Relaxed structures from a DFT study of interstitial B at the prismatic ⟨a⟩ edge dislocation in Ru (P63/mmc)

They can include metastable forms and reference structures, such as a clean host or a free molecule. Learned potentials proposed many of the starting structures, and made any amorphous part.

The defect in the dipole's cell (BRu648), relaxed in PBEsol with the first 428 atoms held:
649
Lattice="36.5623 0 0 1.2785 27.9945 0 0 0 8.4954" pbc="T T T"
Ru 19.19 1.385 0.001
Ru 33.139 1.44 0.001
Ru 16.396 1.511 0.001
Ru 13.59 1.647 0.001
Ru 35.95 1.571 0.001
Ru 2.203 1.706 0.001
Ru 5.069 1.844 0.001
Ru 10.767 1.772 0.001
Ru 7.897 1.909 0.001
Ru 20.654 3.629 0.001
Ru 23.401 3.554 0.001
Ru 28.887 3.576 0.001
Ru 17.89 3.741 0.001
Ru 31.65 3.666 0.001
Ru 34.426 3.784 0.001
Ru 0.657 3.914 0.001
Ru 15.121 3.865 0.001
Ru 12.313 3.998 0.001
Ru 3.474 4.056 0.001
Ru 9.509 4.143 0.001
Ru 6.395 4.243 0.001
Ru 22.066 5.915 0.001
Ru 24.777 5.869 0.001
Ru 27.488 5.876 0.001
Ru 30.207 5.932 0.001
Ru 19.352 6 0.001
Ru 32.933 6.026 0.001
Ru 16.627 6.112 0.001
Ru 35.669 6.143 0.001
Ru 13.882 6.231 0.001
Ru 1.887 6.271 0.001
Ru 4.671 6.44 0
Ru 8.126 6.424 0.002
Ru 11.076 6.373 0.001
Ru 23.445 8.224 0.001
Ru 26.122 8.202 0.002
Ru 28.802 8.229 0.001
Ru 20.774 8.295 0.001
Ru 31.477 8.304 0.001
Ru 18.115 8.397 0.001
Ru 34.137 8.417 0.001
Ru 15.479 8.521 0.001
Ru 36.764 8.554 0.001
Ru 2.775 8.739 0.001
Ru 12.884 8.674 0.001
Ru 5.314 8.927 0
Ru 10.343 8.872 0.001
Ru 7.816 8.973 0
Ru 24.787 10.545 0.002
Ru 22.142 10.601 0.001
Ru 30.089 10.6 0.002
Ru 19.509 10.702 0.001
Ru 32.725 10.705 0.001
Ru 16.89 10.828 0.001
Ru 35.343 10.842 0.001
Ru 1.378 11.002 0.001
Ru 14.286 10.968 0.001
Ru 11.699 11.111 0
Ru 3.963 11.15 0
Ru 9.12 11.232 0
Ru 6.54 11.268 0
Ru 18.256 13.143 0.001
Ru 15.657 13.281 0.001
Ru 36.562 13.297 0.001
Ru 2.6 13.446 0.001
Ru 13.059 13.422 0.001
Ru 10.453 13.534 0
Ru 5.211 13.555 0
Ru 7.834 13.588 0
Ru 17.01 15.596 0.001
Ru 1.245 15.732 0.001
Ru 14.404 15.726 0.001
Ru 3.868 15.844 0.001
Ru 11.784 15.834 0.001
Ru 6.508 15.903 0
Ru 9.151 15.898 0
Ru 15.769 18.034 0.001
Ru 2.503 18.141 0.001
Ru 13.133 18.141 0.001
Ru 5.159 18.216 0.001
Ru 7.822 18.243 0
Ru 10.483 18.217 0.001
Ru 14.523 20.439 0.001
Ru 3.776 20.514 0.001
Ru 11.845 20.524 0.001
Ru 6.469 20.566 0.001
Ru 9.158 20.57 0.001
Ru 15.982 22.708 0.001
Ru 2.343 22.786 0.001
Ru 13.249 22.813 0.001
Ru 5.077 22.868 0.001
Ru 7.804 22.904 0.001
Ru 10.526 22.884 0.001
Ru 17.467 24.945 0.001
Ru 37.432 25.022 0.001
Ru 3.651 25.136 0.001
Ru 14.694 25.067 0.001
Ru 6.417 25.216 0.001
Ru 9.171 25.229 0.001
Ru 11.925 25.176 0.001
Ru 16.175 27.292 0.001
Ru 2.173 27.36 0.001
Ru 13.38 27.418 0.001
Ru 4.981 27.483 0.001
Ru 10.567 27.534 0.001
Ru 7.786 27.562 0.001
Ru 17.763 0.703 2.125
Ru 14.957 0.839 2.125
Ru 34.579 0.771 2.125
Ru 0.827 0.902 2.125
Ru 3.659 1.037 2.125
Ru 12.157 0.965 2.125
Ru 6.496 1.134 2.125
Ru 9.307 1.102 2.125
Ru 22.014 2.82 2.125
Ru 19.245 2.928 2.125
Ru 30.288 2.863 2.125
Ru 16.472 3.05 2.125
Ru 33.07 2.978 2.125
Ru 35.86 3.106 2.125
Ru 2.108 3.243 2.125
Ru 13.678 3.187 2.125
Ru 10.872 3.315 2.124
Ru 4.968 3.399 2.125
Ru 7.934 3.515 2.124
Ru 23.413 5.112 2.125
Ru 26.134 5.093 2.125
Ru 28.861 5.13 2.125
Ru 20.689 5.183 2.125
Ru 31.595 5.213 2.125
Ru 17.957 5.288 2.125
Ru 34.339 5.323 2.125
Ru 0.541 5.446 2.125
Ru 15.217 5.404 2.125
Ru 12.43 5.527 2.125
Ru 3.346 5.568 2.125
Ru 6.318 5.638 2.125
Ru 9.603 5.611 2.124
Ru 24.779 7.427 2.125
Ru 27.469 7.432 2.125
Ru 22.092 7.472 2.125
Ru 30.161 7.484 2.125
Ru 19.414 7.556 2.125
Ru 32.845 7.577 2.125
Ru 16.748 7.666 2.125
Ru 35.508 7.695 2.125
Ru 1.57 7.84 2.125
Ru 14.112 7.795 2.125
Ru 4.108 8.04 2.125
Ru 6.596 8.019 2.122
Ru 11.534 7.96 2.124
Ru 9.025 8.075 2.125
Ru 23.453 9.779 2.125
Ru 26.115 9.755 2.125
Ru 28.778 9.782 2.125
Ru 20.803 9.855 2.125
Ru 31.433 9.858 2.125
Ru 18.169 9.961 2.125
Ru 34.069 9.974 2.125
Ru 15.552 10.085 2.125
Ru 36.681 10.11 2.125
Ru 12.957 10.219 2.124
Ru 2.706 10.267 2.124
Ru 5.28 10.43 2.124
Ru 10.38 10.374 2.124
Ru 7.823 10.495 2.124
Ru 19.533 12.269 2.125
Ru 16.926 12.399 2.125
Ru 35.298 12.409 2.125
Ru 14.328 12.541 2.125
Ru 1.331 12.571 2.125
Ru 3.927 12.704 2.124
Ru 11.735 12.678 2.124
Ru 6.529 12.803 2.124
Ru 9.135 12.777 2.124
Ru 18.28 14.714 2.125
Ru 15.679 14.852 2.125
Ru 36.534 14.86 2.125
Ru 2.579 14.997 2.124
Ru 13.073 14.981 2.124
Ru 5.198 15.096 2.124
Ru 7.83 15.126 2.124
Ru 10.457 15.081 2.124
Ru 17.046 17.167 2.125
Ru 1.212 17.295 2.125
Ru 14.427 17.294 2.125
Ru 3.847 17.399 2.124
Ru 11.796 17.395 2.124
Ru 6.497 17.454 2.124
Ru 9.149 17.451 2.124
Ru 15.822 19.598 2.125
Ru 2.46 19.695 2.125
Ru 13.163 19.7 2.124
Ru 5.136 19.769 2.124
Ru 7.815 19.795 2.124
Ru 10.493 19.772 2.124
Ru 14.585 21.995 2.125
Ru 3.73 22.066 2.125
Ru 6.45 22.121 2.124
Ru 9.16 22.127 2.124
Ru 11.872 22.081 2.124
Ru 2.289 24.333 2.125
Ru 16.049 24.255 2.125
Ru 5.052 24.422 2.124
Ru 10.537 24.442 2.125
Ru 13.284 24.367 2.125
Ru 7.796 24.463 2.124
Ru 17.544 26.485 2.125
Ru 14.748 26.611 2.125
Ru 37.363 26.559 2.125
Ru 3.606 26.682 2.125
Ru 11.949 26.733 2.125
Ru 6.4 26.777 2.125
Ru 9.174 26.795 2.124
Ru 19.19 1.385 4.249
Ru 33.139 1.44 4.249
Ru 16.396 1.511 4.249
Ru 13.59 1.647 4.249
Ru 35.95 1.571 4.249
Ru 2.203 1.706 4.249
Ru 5.069 1.844 4.248
Ru 10.767 1.772 4.249
Ru 7.897 1.909 4.248
Ru 20.654 3.629 4.249
Ru 23.401 3.554 4.249
Ru 28.887 3.576 4.249
Ru 17.89 3.741 4.249
Ru 31.65 3.666 4.249
Ru 34.426 3.784 4.249
Ru 0.657 3.914 4.249
Ru 15.121 3.864 4.249
Ru 12.313 3.998 4.249
Ru 3.474 4.056 4.248
Ru 9.509 4.143 4.249
Ru 6.395 4.243 4.249
Ru 22.066 5.915 4.249
Ru 24.777 5.869 4.249
Ru 27.488 5.876 4.249
Ru 30.207 5.932 4.249
Ru 19.352 6 4.249
Ru 32.933 6.026 4.249
Ru 16.627 6.112 4.249
Ru 35.669 6.143 4.249
Ru 13.882 6.231 4.248
Ru 1.887 6.271 4.248
Ru 4.671 6.439 4.248
Ru 8.126 6.424 4.25
Ru 11.076 6.373 4.249
Ru 23.445 8.224 4.249
Ru 26.122 8.202 4.249
Ru 28.802 8.229 4.249
Ru 20.774 8.295 4.249
Ru 31.477 8.304 4.249
Ru 18.115 8.397 4.249
Ru 34.137 8.417 4.249
Ru 15.479 8.521 4.249
Ru 36.764 8.554 4.249
Ru 2.775 8.739 4.248
Ru 12.884 8.674 4.248
Ru 5.314 8.927 4.248
Ru 10.343 8.872 4.249
Ru 7.816 8.973 4.247
Ru 24.787 10.545 4.249
Ru 22.142 10.601 4.249
Ru 30.089 10.6 4.249
Ru 19.509 10.702 4.249
Ru 32.725 10.705 4.249
Ru 16.89 10.828 4.249
Ru 35.343 10.842 4.249
Ru 1.378 11.002 4.248
Ru 14.286 10.968 4.249
Ru 11.699 11.111 4.248
Ru 3.963 11.15 4.248
Ru 9.12 11.232 4.248
Ru 6.54 11.268 4.248
Ru 18.256 13.143 4.249
Ru 15.657 13.281 4.249
Ru 36.562 13.297 4.249
Ru 2.6 13.446 4.248
Ru 13.059 13.422 4.248
Ru 10.453 13.534 4.248
Ru 5.211 13.555 4.248
Ru 7.834 13.588 4.248
Ru 17.01 15.596 4.249
Ru 1.245 15.732 4.248
Ru 14.404 15.726 4.248
Ru 3.868 15.844 4.248
Ru 11.784 15.834 4.248
Ru 6.508 15.903 4.248
Ru 9.151 15.898 4.248
Ru 15.769 18.034 4.249
Ru 2.503 18.141 4.248
Ru 13.133 18.141 4.248
Ru 5.159 18.216 4.248
Ru 7.822 18.243 4.248
Ru 10.483 18.217 4.248
Ru 14.523 20.439 4.248
Ru 3.776 20.514 4.248
Ru 11.845 20.524 4.248
Ru 6.469 20.566 4.248
Ru 9.158 20.57 4.248
Ru 15.982 22.708 4.249
Ru 2.343 22.786 4.249
Ru 13.249 22.813 4.248
Ru 5.077 22.868 4.248
Ru 7.804 22.904 4.248
Ru 10.526 22.884 4.248
Ru 17.467 24.945 4.249
Ru 37.432 25.022 4.249
Ru 3.651 25.136 4.249
Ru 14.694 25.067 4.249
Ru 6.417 25.216 4.248
Ru 9.171 25.229 4.248
Ru 11.925 25.176 4.248
Ru 16.175 27.292 4.249
Ru 2.173 27.36 4.249
Ru 13.38 27.418 4.249
Ru 4.981 27.483 4.249
Ru 10.567 27.534 4.248
Ru 7.786 27.562 4.248
Ru 17.763 0.703 6.373
Ru 14.957 0.839 6.372
Ru 34.579 0.771 6.373
Ru 0.827 0.902 6.372
Ru 3.659 1.037 6.372
Ru 12.157 0.965 6.373
Ru 6.496 1.134 6.372
Ru 9.307 1.102 6.372
Ru 22.014 2.82 6.373
Ru 19.245 2.928 6.373
Ru 30.288 2.863 6.373
Ru 16.472 3.05 6.373
Ru 33.07 2.978 6.373
Ru 35.86 3.106 6.372
Ru 2.108 3.243 6.372
Ru 13.678 3.187 6.373
Ru 10.872 3.315 6.372
Ru 4.968 3.399 6.372
Ru 7.934 3.515 6.372
Ru 23.413 5.112 6.373
Ru 26.134 5.093 6.373
Ru 28.861 5.13 6.373
Ru 20.689 5.183 6.373
Ru 31.595 5.213 6.373
Ru 17.957 5.288 6.373
Ru 34.339 5.323 6.372
Ru 0.541 5.446 6.372
Ru 15.217 5.404 6.373
Ru 12.43 5.527 6.373
Ru 3.346 5.568 6.373
Ru 6.318 5.638 6.373
Ru 9.602 5.611 6.372
Ru 24.779 7.427 6.373
Ru 27.469 7.432 6.373
Ru 22.092 7.472 6.373
Ru 30.161 7.484 6.373
Ru 19.414 7.556 6.373
Ru 32.845 7.577 6.372
Ru 16.748 7.666 6.373
Ru 35.508 7.695 6.373
Ru 1.57 7.84 6.373
Ru 14.112 7.795 6.372
Ru 4.108 8.04 6.372
Ru 6.596 8.019 6.37
Ru 11.534 7.96 6.372
Ru 9.025 8.075 6.372
Ru 23.453 9.779 6.373
Ru 26.115 9.755 6.373
Ru 28.778 9.782 6.373
Ru 20.803 9.855 6.373
Ru 31.433 9.858 6.373
Ru 18.169 9.961 6.373
Ru 34.069 9.974 6.373
Ru 15.552 10.085 6.372
Ru 36.681 10.11 6.372
Ru 12.957 10.219 6.372
Ru 2.706 10.267 6.372
Ru 5.28 10.43 6.371
Ru 10.38 10.374 6.372
Ru 7.823 10.495 6.371
Ru 19.533 12.269 6.373
Ru 16.926 12.399 6.372
Ru 35.298 12.409 6.372
Ru 14.328 12.541 6.372
Ru 1.331 12.571 6.372
Ru 3.927 12.704 6.372
Ru 11.735 12.678 6.372
Ru 6.529 12.803 6.371
Ru 9.135 12.777 6.371
Ru 18.28 14.714 6.372
Ru 15.679 14.852 6.372
Ru 36.534 14.86 6.372
Ru 2.579 14.997 6.372
Ru 13.073 14.981 6.372
Ru 5.198 15.096 6.371
Ru 7.83 15.126 6.372
Ru 10.457 15.081 6.371
Ru 17.046 17.167 6.372
Ru 1.212 17.295 6.372
Ru 14.427 17.294 6.372
Ru 3.847 17.399 6.372
Ru 11.796 17.395 6.372
Ru 6.497 17.454 6.372
Ru 9.149 17.451 6.372
Ru 15.822 19.598 6.372
Ru 2.46 19.695 6.372
Ru 13.163 19.7 6.372
Ru 5.136 19.769 6.372
Ru 7.815 19.795 6.372
Ru 10.493 19.772 6.372
Ru 14.585 21.995 6.372
Ru 3.73 22.066 6.372
Ru 6.45 22.121 6.372
Ru 9.16 22.127 6.372
Ru 11.872 22.081 6.372
Ru 2.289 24.333 6.372
Ru 16.049 24.255 6.372
Ru 5.052 24.422 6.372
Ru 10.537 24.442 6.372
Ru 13.284 24.367 6.372
Ru 7.796 24.463 6.372
Ru 17.544 26.485 6.372
Ru 14.748 26.611 6.372
Ru 37.363 26.559 6.372
Ru 3.606 26.682 6.372
Ru 11.949 26.733 6.372
Ru 6.4 26.777 6.372
Ru 9.174 26.795 6.372
Ru 24.766 1.195 0.001
Ru 27.535 1.212 0.001
Ru 21.987 1.264 0.002
Ru 30.33 1.312 0.002
Ru 26.142 3.531 0.001
Ru 27.44 10.543 0.002
Ru 23.479 12.918 0.001
Ru 26.106 12.87 0.001
Ru 28.74 12.899 0.002
Ru 20.864 13.017 0.001
Ru 31.359 12.998 0.001
Ru 33.965 13.137 0.001
Ru 24.801 15.219 -0.001
Ru 27.41 15.193 0.001
Ru 22.203 15.322 0.001
Ru 30.016 15.283 0
Ru 32.609 15.425 0.002
Ru 19.61 15.456 0.001
Ru 35.202 15.588 0.002
Ru 28.671 17.552 -0.001
Ru 20.982 17.776 0
Ru 18.386 17.909 0.001
Ru 33.826 17.884 0
Ru 36.434 18.024 0.001
Ru 29.85 19.955 0.007
Ru 22.406 20.052 0.002
Ru 19.823 20.202 0.002
Ru 32.386 20.155 0.002
Ru 17.188 20.327 0.001
Ru 35.001 20.303 0.002
Ru 1.096 20.422 0.001
Ru 24.226 22.365 0.003
Ru 30.655 22.417 0.008
Ru 21.466 22.478 0.006
Ru 18.702 22.591 0.003
Ru 33.418 22.557 0.007
Ru 36.174 22.677 0.003
Ru 25.964 24.464 0.009
Ru 28.97 24.563 0.005
Ru 23.042 24.699 0.004
Ru 20.24 24.816 0.002
Ru 31.839 24.761 0.004
Ru 34.649 24.895 0.002
Ru 27.436 26.842 0.003
Ru 24.622 26.892 0.001
Ru 30.272 26.949 0.002
Ru 21.768 27.037 0.003
Ru 33.117 27.098 0.002
Ru 18.974 27.162 0.002
Ru 35.925 27.23 0.002
Ru 27.363 19.943 0.114
Ru 26.15 0.42 2.125
Ru 23.371 0.458 2.125
Ru 28.95 0.505 2.125
Ru 20.556 0.581 2.125
Ru 31.765 0.638 2.125
Ru 24.769 2.763 2.125
Ru 27.521 2.776 2.125
Ru 24.785 12.098 2.125
Ru 27.429 12.092 2.125
Ru 22.152 12.162 2.125
Ru 30.07 12.152 2.125
Ru 32.693 12.262 2.125
Ru 26.102 14.408 2.125
Ru 28.73 14.438 2.126
Ru 23.483 14.462 2.125
Ru 31.341 14.546 2.125
Ru 20.878 14.577 2.125
Ru 33.94 14.699 2.125
Ru 27.404 16.722 2.125
Ru 24.818 16.757 2.125
Ru 29.987 16.828 2.126
Ru 22.241 16.89 2.125
Ru 19.652 17.028 2.125
Ru 32.567 16.994 2.125
Ru 35.161 17.153 2.125
Ru 26.108 18.99 2.125
Ru 28.656 19.034 2.125
Ru 23.599 19.136 2.125
Ru 21.054 19.323 2.125
Ru 31.179 19.252 2.125
Ru 33.748 19.438 2.125
Ru 18.458 19.473 2.125
Ru 36.369 19.581 2.125
Ru 25.744 21.534 2.123
Ru 29.264 21.538 2.127
Ru 22.8 21.621 2.125
Ru 32.083 21.714 2.125
Ru 20.034 21.766 2.125
Ru 17.3 21.88 2.125
Ru 34.841 21.856 2.125
Ru 1.012 21.971 2.125
Ru 27.514 23.697 2.125
Ru 24.394 23.85 2.125
Ru 30.477 23.93 2.126
Ru 21.608 24.009 2.125
Ru 18.806 24.131 2.125
Ru 33.284 24.089 2.125
Ru 36.081 24.216 2.125
Ru 26.029 26.067 2.125
Ru 28.864 26.123 2.126
Ru 23.158 26.229 2.125
Ru 31.736 26.291 2.125
Ru 20.336 26.354 2.125
Ru 34.556 26.429 2.125
Ru 27.364 19.943 4.136
Ru 24.766 1.195 4.249
Ru 27.535 1.212 4.249
Ru 21.987 1.264 4.248
Ru 30.33 1.313 4.248
Ru 26.142 3.531 4.249
Ru 27.44 10.543 4.249
Ru 23.479 12.918 4.25
Ru 26.106 12.87 4.249
Ru 28.739 12.899 4.249
Ru 20.864 13.017 4.25
Ru 31.359 12.998 4.249
Ru 33.965 13.137 4.249
Ru 22.203 15.322 4.249
Ru 32.609 15.425 4.249
Ru 19.61 15.457 4.249
Ru 35.202 15.588 4.248
Ru 18.386 17.909 4.249
Ru 33.826 17.884 4.25
Ru 36.434 18.024 4.249
Ru 29.851 19.954 4.243
Ru 22.406 20.052 4.248
Ru 19.823 20.202 4.248
Ru 32.387 20.155 4.248
Ru 17.188 20.327 4.249
Ru 35.002 20.303 4.248
Ru 1.096 20.422 4.249
Ru 24.227 22.365 4.248
Ru 30.656 22.417 4.242
Ru 21.465 22.478 4.244
Ru 18.702 22.591 4.247
Ru 33.417 22.557 4.244
Ru 36.174 22.677 4.248
Ru 25.963 24.464 4.243
Ru 28.97 24.562 4.246
Ru 23.042 24.699 4.247
Ru 20.24 24.816 4.247
Ru 31.839 24.761 4.247
Ru 34.649 24.895 4.248
Ru 27.436 26.842 4.248
Ru 24.622 26.892 4.249
Ru 30.273 26.949 4.249
Ru 21.768 27.037 4.247
Ru 33.117 27.098 4.248
Ru 18.974 27.162 4.248
Ru 35.925 27.23 4.248
Ru 24.801 15.219 4.252
Ru 27.41 15.193 4.25
Ru 30.016 15.283 4.25
Ru 26.123 17.5 4.252
Ru 23.561 17.635 4.254
Ru 28.671 17.552 4.252
Ru 31.241 17.728 4.255
Ru 20.982 17.776 4.251
Ru 24.919 19.906 4.254
Ru 27.566 22.334 4.326
Ru 26.151 0.424 6.373
Ru 23.368 0.465 6.373
Ru 28.952 0.51 6.373
Ru 20.555 0.583 6.373
Ru 31.767 0.639 6.373
Ru 24.769 2.764 6.373
Ru 27.521 2.777 6.373
Ru 24.786 12.1 6.373
Ru 27.429 12.093 6.373
Ru 22.153 12.162 6.373
Ru 30.069 12.153 6.373
Ru 32.693 12.262 6.373
Ru 26.104 14.409 6.373
Ru 28.729 14.438 6.373
Ru 23.485 14.466 6.373
Ru 31.34 14.549 6.373
Ru 20.879 14.579 6.373
Ru 33.939 14.7 6.373
Ru 27.407 16.727 6.373
Ru 24.824 16.771 6.373
Ru 29.99 16.831 6.373
Ru 22.243 16.894 6.373
Ru 19.651 17.028 6.373
Ru 32.569 16.994 6.373
Ru 35.163 17.152 6.373
Ru 26.155 19.032 6.373
Ru 28.637 19.079 6.373
Ru 23.617 19.165 6.372
Ru 21.061 19.332 6.373
Ru 31.167 19.276 6.373
Ru 33.746 19.441 6.373
Ru 18.459 19.473 6.373
Ru 36.369 19.581 6.373
B 27.463 20.978 6.373
Ru 22.729 21.628 6.372
Ru 25.529 21.575 6.373
Ru 29.418 21.581 6.373
Ru 32.149 21.717 6.373
Ru 20.021 21.771 6.373
Ru 17.298 21.881 6.373
Ru 34.85 21.86 6.373
Ru 1.014 21.972 6.373
Ru 27.504 23.808 6.373
Ru 24.367 23.887 6.373
Ru 30.5 23.949 6.373
Ru 21.602 24.016 6.372
Ru 18.802 24.132 6.373
Ru 33.289 24.092 6.373
Ru 36.084 24.216 6.373
Ru 26.02 26.073 6.373
Ru 28.871 26.128 6.373
Ru 23.147 26.242 6.372
Ru 31.744 26.301 6.373
Ru 20.335 26.357 6.373
Ru 34.558 26.432 6.373
Ru 27.57 22.333 8.42
Ru 26.122 17.5 8.494
Ru 23.561 17.635 8.492
Ru 31.241 17.728 8.491
Ru 24.918 19.906 8.492
